Relaxed surfaces of Sr2Cr2OH2F10 (Cmce)

Miller indices refer to the conventional cell with roughly a = 7.8 Å, b = 19.8 Å, c = 10.7 Å. A slab's termination, or an adsorbate's site, needn't be the most stable one. Unless it was free, the lattice is the bulk crystal's, which may come from another functional.

A (001) slab (8 Cr, 40 F, 8 H, 4 O and 8 Sr atoms), relaxed in r2SCAN+U:
68
Lattice="7.7758 0 0 3.8879 9.8614 0 0 0 28.5216" pbc="T T F"
F 3.882 5.999 7.737
O 3.886 8.224 9.305
Cr 3.887 6.221 9.512
F 5.83 6.176 9.664
F 9.721 6.176 9.672
Sr 7.776 7.602 9.661
H 4.67 8.696 9.654
H 10.876 8.694 9.653
F 3.888 4.355 9.978
F 6.142 9.265 10.2
F 9.41 9.266 10.199
F 2.003 2.195 10.4
F 5.772 2.196 10.401
F 7.775 0.569 11.23
F 3.892 6.329 11.512
Cr 1.925 0.742 11.561
Cr 5.849 0.742 11.561
Sr 2.039 4.307 11.569
Sr 5.734 4.309 11.571
F 7.773 6.127 11.562
F 3.887 0.755 11.881
F 5.59 9.171 12.844
F 9.961 9.171 12.843
F 1.583 2.042 12.899
F 6.191 2.041 12.9
F 3.887 3.932 13.112
F 7.775 4.26 13.164
F 5.895 6.109 13.394
F 9.656 6.109 13.39
H 6.962 8.607 13.376
H 8.589 8.606 13.377
Cr 7.775 6.163 13.513
Sr 3.887 7.549 13.7
O 7.775 8.115 13.65
Sr 7.775 2.308 14.821
O 3.886 1.742 14.867
Cr 3.887 3.694 15.008
H 3.073 1.252 15.143
H 4.7 1.252 15.141
F 2.007 3.749 15.128
F 5.767 3.747 15.129
F 3.887 5.598 15.358
F 7.775 5.927 15.408
F 5.471 7.818 15.62
F 10.077 7.816 15.62
F 1.701 0.688 15.679
F 6.072 0.686 15.676
F 7.774 9.105 16.639
Sr 5.928 5.55 16.95
F 7.775 3.529 17.01
F 3.886 3.729 16.958
Sr 9.622 5.549 16.951
Cr 5.812 9.116 16.96
Cr 9.736 9.116 16.958
F 3.886 9.288 17.29
F 5.89 7.662 18.119
F 9.658 7.662 18.119
F 2.252 0.592 18.322
F 5.521 0.593 18.319
F 7.775 5.504 18.544
H 0.782 1.164 18.869
H 6.989 1.164 18.868
Sr 3.887 2.255 18.861
F 1.942 3.683 18.854
F 5.832 3.683 18.852
Cr 7.774 3.638 19.01
O 7.774 1.635 19.218
F 7.774 3.861 20.785

A (001) slab (8 Cr, 40 F, 8 H, 4 O and 8 Sr atoms), relaxed in r2SCAN+U with the first 26 atoms held:
68
Lattice="7.7758 0 0 3.8879 9.8614 0 0 0 25.1716" pbc="T T F"
F 6.205 7.798 11.138
F 9.347 7.798 11.138
F 2.252 0.669 11.22
F 5.524 0.669 11.22
F 3.888 5.94 11.398
F 7.776 5.539 11.509
H 0.801 1.212 11.764
H 6.975 1.212 11.764
F 1.884 3.717 11.753
F 5.892 3.717 11.753
Cr 7.776 3.63 11.875
O 7.776 1.676 12.098
Sr 3.888 2.334 12.082
Sr 7.776 7.528 13.09
O 3.888 8.186 13.073
Cr 3.888 6.231 13.297
F 5.772 6.144 13.419
F 9.78 6.144 13.419
H 4.689 8.649 13.408
H 10.863 8.649 13.408
F 3.888 4.322 13.663
F 7.776 3.922 13.773
F 2.317 2.063 14.033
F 5.459 2.063 14.033
F 6.14 9.192 13.951
F 9.412 9.192 13.951
O 3.888 1.475 7.382
F 2.051 3.455 7.593
F 5.724 3.456 7.595
H 3.095 1.024 7.77
H 4.681 1.024 7.77
Cr 3.887 3.387 7.897
Sr 7.775 2.323 8.003
F 3.887 5.224 8.301
F 1.698 0.673 8.501
F 6.078 0.674 8.501
F 7.776 5.432 8.503
F 5.569 7.799 8.664
F 9.982 7.799 8.664
F 7.776 9.259 9.474
F 3.886 3.099 9.696
Sr 5.868 5.69 9.823
Sr 9.684 5.691 9.823
Cr 5.844 9.178 9.873
Cr 9.708 9.179 9.873
F 7.776 3.363 10.01
F 3.888 9.293 10.221
F 7.776 0.569 14.951
F 3.888 6.498 15.162
Cr 1.956 0.683 15.299
Cr 5.82 0.683 15.299
Sr 1.98 4.17 15.348
Sr 5.796 4.171 15.349
F 7.783 6.762 15.476
F 3.888 0.602 15.698
F 1.681 2.062 16.508
F 6.094 2.063 16.507
F 3.887 4.429 16.669
F 5.586 9.187 16.669
F 9.966 9.188 16.671
F 7.778 4.637 16.87
Sr 3.888 7.539 17.169
Cr 7.778 6.475 17.275
H 6.983 8.837 17.401
H 8.569 8.838 17.402
F 5.941 6.405 17.572
F 9.614 6.407 17.583
O 7.776 8.386 17.79

A (111) slab (16 Cr, 80 F, 16 H, 8 O and 16 Sr atoms), relaxed in r2SCAN+U with the first 68 atoms held:
136
Lattice="10.6001 0 0 2.852 12.9543 0 0 0 29.7596" pbc="T T F"
F 11.941 10.304 11.929
F 8.818 4.45 12.103
Cr 7.664 5.956 12.085
F 6.525 7.487 12.176
Sr 8.493 1.959 12.308
F 3.024 5.859 12.334
F 6.344 0.736 12.583
F 11.769 7.554 12.593
F 2.129 3.267 12.76
F 9.092 6.893 12.911
Sr 9.919 9.273 12.871
F 1.248 0.654 13.023
Sr 11.05 5.21 13.192
F 5.252 10.14 13.272
H 5.488 7.295 13.434
Cr 2.945 7.466 13.378
F 7.184 12.017 13.418
Sr 3.02 11.436 13.567
F 5.099 3.275 13.701
F 10.343 2.864 13.796
F 6.886 5.292 13.787
F 9.045 0.362 14.092
O 4.763 7.252 14.098
F 7.77 9.479 14.108
H 6.318 0.322 14.172
Cr 1.519 2.169 14.172
F 2.674 9.101 14.35
H 4.062 2.182 14.352
F 7.666 2.818 14.528
F 11.046 10.884 14.491
O 3.337 1.583 14.642
F 2.173 6.405 14.737
H 4.901 6.463 14.67
Cr 6.406 10.69 14.674
F 10.471 8.221 15.022
O 6.455 0.088 15.117
Cr 6.238 3.936 15.085
H 7.744 8.163 15.09
F 4.979 11.808 15.232
F 1.598 3.742 15.269
F 9.97 5.525 15.41
H 8.582 12.444 15.408
H 3.475 1.35 15.588
Cr 11.125 12.457 15.587
F 0.747 1.31 15.668
F 4.874 5.147 15.651
O 7.881 7.374 15.662
F 5.758 9.334 15.972
F 12.901 11.762 15.964
F 7.545 11.351 16.059
Sr 9.624 3.191 16.193
F 5.46 2.609 16.341
H 7.156 7.331 16.326
Cr 9.699 7.16 16.381
F 7.392 4.486 16.487
Sr 12.194 9.416 16.567
F 8.544 1.018 16.736
F 3.553 7.733 16.848
Sr 2.725 5.353 16.889
F 10.515 11.359 16.999
F 3.448 0.936 17.177
F 11.475 7.072 17.167
F 9.62 8.767 17.426
Sr 4.151 12.667 17.452
F 6.119 7.139 17.584
Cr 4.98 8.67 17.675
F 3.826 10.176 17.657
F 11.303 4.322 17.831
H 9.782 3.957 7.66
F 7.82 7.284 7.716
H 9.919 5.404 8.275
F 0.969 2.379 8.367
O 9.824 4.447 8.49
F 10.333 7.001 8.465
F 1.919 5.214 8.711
Cr 8.763 7.839 9.123
F 2.845 12.313 9.077
Cr 0.857 3.841 9.505
F 2.306 9.598 9.492
F 7.429 9.038 9.644
O 10.722 11.332 9.611
H 10.088 12.077 9.79
H 10.25 10.539 9.919
Sr 12.21 7.35 10.034
F 5.968 0.144 10.089
F 2.474 3.115 10.195
Sr 1.558 0.758 10.409
F 8.353 6.499 10.364
F 10.042 8.675 10.382
Cr 12.588 11.261 10.357
F 10.495 2.606 10.711
F 6.345 11.87 10.727
F 11.211 5.267 10.824
Sr 5.61 9.552 11.018
F 6.304 4.92 11.237
F 3.753 11.206 11.187
F 12.407 12.883 11.395
F 3.958 1.321 11.529
Sr 4.213 3.796 11.585
Cr 7.864 12.662 11.63
F 8.771 10.995 11.665
F 3.604 8.294 11.766
F 9.04 6.332 17.993
Cr 4.78 1.964 18.129
F 3.874 3.632 18.094
F 5.834 0.35 18.231
Sr 8.431 10.83 18.174
F 10.837 1.743 18.365
F 6.34 9.706 18.523
F 8.891 3.42 18.573
Sr 7.034 5.074 18.742
F 12.033 9.359 18.936
F 6.299 2.756 19.033
F 12.75 12.02 19.048
Sr 8.234 0.913 19.35
Cr 10.655 3.365 19.402
F 2.602 5.95 19.379
F 4.291 8.127 19.396
F 10.171 11.51 19.565
F 3.824 1.528 19.671
Sr 11.034 7.276 19.725
H 2.393 4.088 19.842
H 2.556 2.55 19.969
O 1.922 3.294 20.149
F 5.216 5.589 20.117
F 10.338 5.028 20.268
Cr 11.787 10.784 20.254
Cr 3.882 6.787 20.637
F 9.799 2.313 20.682
F 10.726 9.411 21.049
F 2.311 7.625 21.295
O 2.821 10.179 21.269
F 11.675 12.247 21.392
H 2.725 9.222 21.484
F 4.824 7.343 22.043
H 2.865 10.669 22.098

A (021) slab (16 Cr, 80 F, 16 H, 8 O and 16 Sr atoms), relaxed in r2SCAN+U with the first 60 atoms held:
136
Lattice="7.7758 0 0 3.8879 14.5853 0 0 0 29.2698" pbc="T T F"
F 2.317 5.088 12.136
F 5.459 5.088 12.136
F 3.888 7.281 12.101
Cr 1.944 6.939 12.321
Cr 5.832 6.939 12.321
Cr 7.776 2.439 12.441
F 6.14 8.822 12.418
F 9.412 8.822 12.418
Sr 5.832 14.273 12.365
Sr 9.72 14.273 12.365
F 1.884 2.29 12.459
F 5.892 2.29 12.459
H 3.087 9.59 12.451
H 4.689 9.59 12.451
F 7.776 6.692 12.642
O 3.888 10.15 12.566
Sr 7.776 10.582 13.062
F 3.888 12.902 13.088
Sr 3.888 3.468 13.257
F 7.776 13.091 13.458
O 7.776 3.925 13.73
F 7.776 1.084 13.8
F 3.888 0.998 13.879
F 2.252 6.875 14.205
F 5.524 6.875 14.205
Cr 3.888 11.306 14.157
H 6.975 3.992 14.298
H 8.577 3.992 14.298
F 5.772 11.275 14.304
F 9.78 11.275 14.304
H 6.975 6.842 14.972
H 8.577 6.842 14.972
F 5.892 14.144 14.966
F 9.66 14.144 14.966
F 2.252 3.958 15.065
F 5.524 3.958 15.065
Cr 7.776 14.113 15.112
F 3.888 9.836 15.391
O 7.776 6.909 15.54
F 7.776 9.75 15.47
F 3.888 12.328 15.812
Sr 3.888 7.366 16.013
Sr 7.776 0.252 16.208
F 7.776 12.517 16.181
F 7.776 4.142 16.628
O 3.888 0.684 16.704
H 3.087 1.244 16.819
H 4.689 1.244 16.819
Cr 7.776 8.395 16.829
F 5.892 8.544 16.81
F 9.66 8.544 16.81
F 1.636 2.012 16.852
F 6.14 2.012 16.852
Cr 1.944 3.894 16.949
Cr 5.832 3.894 16.949
Sr 5.832 11.146 16.904
Sr 9.72 11.146 16.904
F 2.317 5.746 17.134
F 5.459 5.746 17.134
F 3.888 3.553 17.169
F 5.693 12.853 7.856
F 9.859 12.855 7.856
O 3.888 0.041 8.039
F 2.481 7.523 8.026
F 5.291 7.522 8.025
H 7.004 14.016 7.984
H 8.548 14.016 7.985
F 3.887 2.881 8.148
F 7.775 2.886 8.248
Sr 7.775 0.425 8.71
F 7.775 5.702 8.891
Sr 7.775 8.082 8.856
F 3.886 5.411 9.072
F 6.19 10.138 9.085
F 9.362 10.138 9.084
Cr 3.887 7.286 9.206
Cr 3.887 1.503 9.446
F 2.006 1.606 9.411
F 5.769 1.606 9.412
Sr 1.818 4.1 9.391
Sr 5.956 4.101 9.393
H 3.081 9.61 9.44
H 4.695 9.609 9.44
F 7.776 12.306 9.431
Cr 5.861 11.99 9.544
Cr 9.691 11.989 9.544
F 3.888 11.687 9.56
O 3.888 9.128 9.742
F 5.419 13.729 10.118
F 10.133 13.728 10.119
F 2.003 7.07 10.392
F 5.772 7.07 10.392
F 3.887 3.029 10.647
F 3.888 0.343 10.99
F 7.776 3.642 10.97
F 7.776 0.921 11.265
F 6.17 11.635 11.408
F 9.383 11.634 11.408
F 5.494 13.784 17.862
F 10.057 13.784 17.862
F 7.776 9.913 18.005
F 7.776 7.192 18.3
F 3.888 10.49 18.28
F 3.888 7.804 18.623
F 2.004 3.763 18.878
F 5.773 3.764 18.878
F 6.245 11.69 19.152
F 9.306 11.69 19.151
O 3.888 1.705 19.527
Cr 5.803 13.429 19.726
Cr 9.749 13.429 19.726
F 7.776 13.732 19.71
H 3.08 1.224 19.83
H 4.694 1.223 19.83
Cr 3.888 9.33 19.824
F 3.888 13.113 19.839
Sr 1.819 6.731 19.876
Sr 5.958 6.732 19.878
F 5.77 9.227 19.859
F 9.783 9.227 19.858
Cr 3.889 3.547 20.063
F 1.586 0.695 20.185
F 6.19 0.695 20.186
F 3.889 5.422 20.198
Sr 7.776 2.75 20.415
F 7.776 5.131 20.378
Sr 7.776 10.407 20.56
F 7.777 7.946 21.022
F 3.888 7.951 21.121
F 2.484 3.311 21.245
F 5.295 3.309 21.244
O 3.887 10.792 21.231
H 3.115 11.401 21.285
H 4.659 11.402 21.285
F 5.97 12.565 21.414
F 9.581 12.564 21.414

A (010) slab (16 Cr, 80 F, 16 H, 8 O and 16 Sr atoms), relaxed in r2SCAN+U:
136
Lattice="7.7758 0 0 0 10.7464 0 0 0 33.9052" pbc="T T F"
F 3.884 1.383 7.681
F 7.772 3.992 7.679
F 0.02 1.153 7.798
F 3.908 4.221 7.797
Sr 1.952 2.707 8.034
Sr 5.84 2.668 8.033
F 2.051 5.992 8.164
F 5.733 6.037 8.16
F 1.846 10.084 8.159
F 5.939 10.127 8.164
Cr 3.893 6.082 8.403
Cr 0.006 10.038 8.403
F 3.878 7.916 8.601
F 7.768 8.204 8.601
Sr 7.773 5.908 9.46
Sr 3.885 10.212 9.46
F 2.288 1.43 10.089
F 5.486 1.42 10.101
F 6.177 3.944 10.089
F 1.597 3.954 10.101
O 3.892 5.76 10.304
O 0.004 10.359 10.304
H 3.083 6.137 10.739
H 4.698 6.143 10.743
H 0.81 9.977 10.743
H 6.971 9.983 10.739
F 1.664 6.729 11.243
F 6.115 6.73 11.246
F 2.227 9.39 11.246
F 5.552 9.39 11.244
F 0 2.311 11.514
Cr 1.944 2.686 11.479
Cr 5.833 2.688 11.479
F 3.888 3.062 11.512
F 3.89 7.675 12.53
F 0.002 8.445 12.53
Cr 1.945 8.059 12.595
Cr 5.834 8.061 12.596
F 2.232 1.358 12.795
F 5.547 1.37 12.805
F 1.659 4.004 12.805
F 6.12 4.016 12.795
H 0.802 0.77 13.286
H 6.974 0.774 13.287
H 3.086 4.6 13.287
H 4.689 4.604 13.286
O -0.001 0.428 13.74
O 3.888 4.947 13.741
F 1.576 6.827 14.006
F 6.202 6.83 14.007
F 2.313 9.29 14.007
F 5.465 9.293 14.007
Sr 3.888 0.482 14.387
Sr 0 4.89 14.387
F 0 2.621 15.563
F 3.887 2.752 15.562
Cr 0 0.712 15.68
Cr 3.888 4.661 15.68
F 1.883 0.823 15.771
F 5.892 0.823 15.772
F 5.771 4.549 15.772
F 2.004 4.551 15.772
F 3.888 6.56 15.975
F 0 9.559 15.974
F 0 6.48 16.315
Sr 1.944 8.059 16.287
Sr 5.832 8.06 16.288
F 3.888 9.639 16.315
F 0 1.106 17.591
Sr 1.944 2.687 17.617
Sr 5.832 2.686 17.618
F 3.888 4.266 17.591
F 3.887 1.186 17.931
F 0 4.186 17.931
F 1.883 6.196 18.133
F 5.892 6.196 18.134
F 2.004 9.923 18.134
F 5.771 9.924 18.133
Cr 0 6.085 18.225
Cr 3.888 10.034 18.225
F 0 7.994 18.342
F 3.888 8.125 18.343
Sr 3.888 5.856 19.518
Sr 0 10.263 19.518
F 1.574 1.457 19.898
F 6.199 1.454 19.899
F 2.311 3.919 19.899
F 5.462 3.917 19.898
O 0.001 5.801 20.165
O 3.888 10.32 20.164
H 0.802 6.147 20.618
H 6.974 6.143 20.619
H 3.086 9.977 20.619
H 4.69 9.974 20.618
F 2.229 6.743 21.1
F 5.544 6.731 21.11
F 1.656 9.389 21.111
F 6.116 9.377 21.1
Cr 1.942 2.688 21.31
Cr 5.83 2.685 21.31
F 3.886 2.302 21.375
F 7.774 3.072 21.375
F 0 7.684 22.392
Cr 1.943 8.061 22.427
Cr 5.831 8.059 22.426
F 3.887 8.435 22.393
F 1.661 1.357 22.659
F 6.111 1.356 22.662
F 2.224 4.017 22.662
F 5.549 4.017 22.659
H 3.078 0.77 23.163
H 4.693 0.764 23.166
H 0.805 4.609 23.166
H 6.966 4.604 23.162
O 3.883 0.387 23.601
O 7.771 4.986 23.601
F 2.29 6.793 23.804
F 5.488 6.803 23.816
F 1.598 9.317 23.816
F 6.179 9.327 23.804
Sr 0.003 0.535 24.446
Sr 3.891 4.839 24.446
F 3.898 2.543 25.304
F 0.008 2.831 25.305
Cr 3.883 0.709 25.502
Cr 7.77 4.665 25.502
F 5.725 0.618 25.741
F 2.043 0.664 25.745
F 5.93 4.711 25.746
F 1.837 4.754 25.741
Sr 1.936 8.041 25.872
Sr 5.824 8.08 25.872
F 7.756 6.526 26.107
F 3.867 9.595 26.108
F 3.892 6.756 26.225
F 0.004 9.365 26.226
